Relaxed surfaces of Fr2PtSb2 (Cmcm)

Miller indices refer to the conventional cell with roughly a = 7.7 Å, b = 15.4 Å, c = 7.0 Å. A slab's termination, or an adsorbate's site, needn't be the most stable one. Unless it was free, the lattice is the bulk crystal's, which may come from another functional.

A (110) slab (8 Fr, 4 Pt and 8 Sb atoms), relaxed in r2SCAN with the first 6 atoms held:
20
Lattice="7.0779 0 0 0 8.5257 0 0 0 29.1453" pbc="T T F"
Fr 5.308 0.905 12.48
Sb 1.769 2.955 13.001
Fr 1.769 6.775 13.85
Fr 5.308 3.97 15.296
Sb 5.308 7.79 16.145
Fr 1.769 1.314 16.665
Fr 5.308 0.706 8.608
Sb 5.308 4.386 9.238
Fr 1.769 6.038 9.382
Sb 1.769 1.813 10.407
Pt 3.555 3.667 11.145
Pt 7.062 3.667 11.145
Sb 5.308 5.579 11.761
Sb 1.769 5.166 17.384
Pt 0.016 7.078 18
Pt 3.523 7.078 18
Sb 5.308 0.406 18.738
Fr 5.308 4.708 19.764
Sb 1.769 6.359 19.907
Fr 1.769 1.514 20.538

A (010) slab (8 Fr, 4 Pt and 8 Sb atoms), relaxed in r2SCAN:
20
Lattice="7.0779 0 0 0 7.8149 0 0 0 30.3002" pbc="T T F"
Fr 1.769 0 8.38
Sb 5.308 1.402 9.923
Sb 5.308 6.413 9.923
Fr 1.769 3.907 9.956
Pt 0.011 0 11.348
Pt 3.528 0 11.348
Sb 1.769 1.4 12.808
Sb 1.769 6.415 12.808
Fr 5.308 3.907 12.956
Fr 5.308 0 14.362
Fr 1.769 3.907 15.938
Fr 1.769 0 17.345
Sb 5.308 2.507 17.493
Sb 5.308 5.308 17.493
Pt 3.55 3.907 18.952
Pt 7.067 3.907 18.952
Fr 5.308 0 20.344
Sb 1.769 2.506 20.377
Sb 1.769 5.309 20.377
Fr 5.308 3.907 21.92

A (130) slab (12 Fr, 6 Pt and 12 Sb atoms), relaxed in r2SCAN:
30
Lattice="7.0779 0 0 0 13.9583 0 0 0 30.2429" pbc="T T F"
Fr 1.769 6.38 8.009
Sb 5.308 5.275 8.979
Fr 5.308 1.785 10.355
Sb 5.308 7.59 10.525
Pt 3.54 5.654 10.961
Pt 7.076 5.654 10.961
Sb 1.769 3.62 11.092
Fr 1.769 9.308 11.577
Fr 1.769 13.656 12.499
Sb 1.769 5.757 12.936
Sb 5.308 11.959 13.137
Fr 5.308 4.119 13.541
Fr 5.308 8.241 14.404
Sb 5.308 0.303 14.755
Pt 0 12.294 15.121
Pt 3.539 12.294 15.121
Sb 1.769 10.327 15.488
Fr 1.769 2.389 15.839
Fr 1.769 6.511 16.702
Sb 1.769 12.629 17.106
Sb 5.308 4.873 17.307
Fr 5.308 10.933 17.743
Fr 5.308 1.322 18.666
Sb 5.308 7.01 19.151
Pt 0.001 4.977 19.282
Pt 3.537 4.977 19.282
Sb 1.769 3.04 19.718
Fr 1.769 8.845 19.888
Sb 1.769 5.355 21.264
Fr 5.308 4.25 22.234

A (350) slab (24 Fr, 12 Pt and 24 Sb atoms), relaxed in r2SCAN with the first 38 atoms held:
60
Lattice="7.0779 0 0 0 29.9746 0 0 0 30.5668" pbc="T T F"
Sb 5.308 7.156 12.301
Fr 1.769 9.271 12.333
Pt 0 15.281 12.32
Pt 3.539 15.281 12.32
Fr 5.308 21.291 12.307
Sb 1.769 23.406 12.339
Fr 1.769 27.318 12.279
Fr 5.308 3.244 12.361
Sb 5.308 17.278 12.453
Sb 1.769 4.991 14.163
Fr 1.769 0.978 14.308
Pt 0 6.988 14.296
Pt 3.539 6.988 14.296
Fr 5.308 12.997 14.283
Sb 1.769 15.112 14.314
Fr 1.769 19.025 14.255
Fr 5.308 24.925 14.336
Sb 5.308 28.837 14.277
Sb 5.308 8.985 14.429
Sb 1.769 26.671 16.138
Fr 1.769 10.731 16.231
Fr 5.308 4.704 16.258
Sb 1.769 6.819 16.29
Fr 5.308 16.631 16.312
Sb 5.308 20.544 16.252
Fr 1.769 22.659 16.284
Pt 0 28.669 16.271
Pt 3.539 28.669 16.271
Sb 5.308 0.691 16.404
Sb 1.769 18.378 18.114
Fr 1.769 2.437 18.206
Sb 5.308 12.25 18.228
Pt 0 20.375 18.247
Pt 3.539 20.375 18.247
Fr 5.308 26.385 18.234
Fr 5.308 8.338 18.287
Fr 1.769 14.365 18.26
Sb 1.769 28.5 18.266
Fr 1.769 25.345 7.936
Sb 5.308 23.892 8.389
Fr 5.308 20.194 8.579
Fr 1.769 17.215 10.068
Sb 1.769 21.7 10.076
Sb 5.308 15.516 10.305
Pt 3.563 23.69 10.414
Pt 7.054 23.69 10.414
Sb 5.308 25.704 10.506
Fr 5.308 11.822 10.562
Sb 1.769 13.308 12.115
Sb 5.308 22.348 18.451
Fr 1.769 23.834 20.004
Sb 1.769 9.952 20.061
Pt 0.024 11.967 20.153
Pt 3.515 11.967 20.153
Sb 1.769 20.14 20.262
Sb 5.308 13.956 20.491
Fr 5.308 18.441 20.499
Fr 1.769 15.462 21.988
Sb 1.769 11.764 22.178
Fr 5.308 10.311 22.631
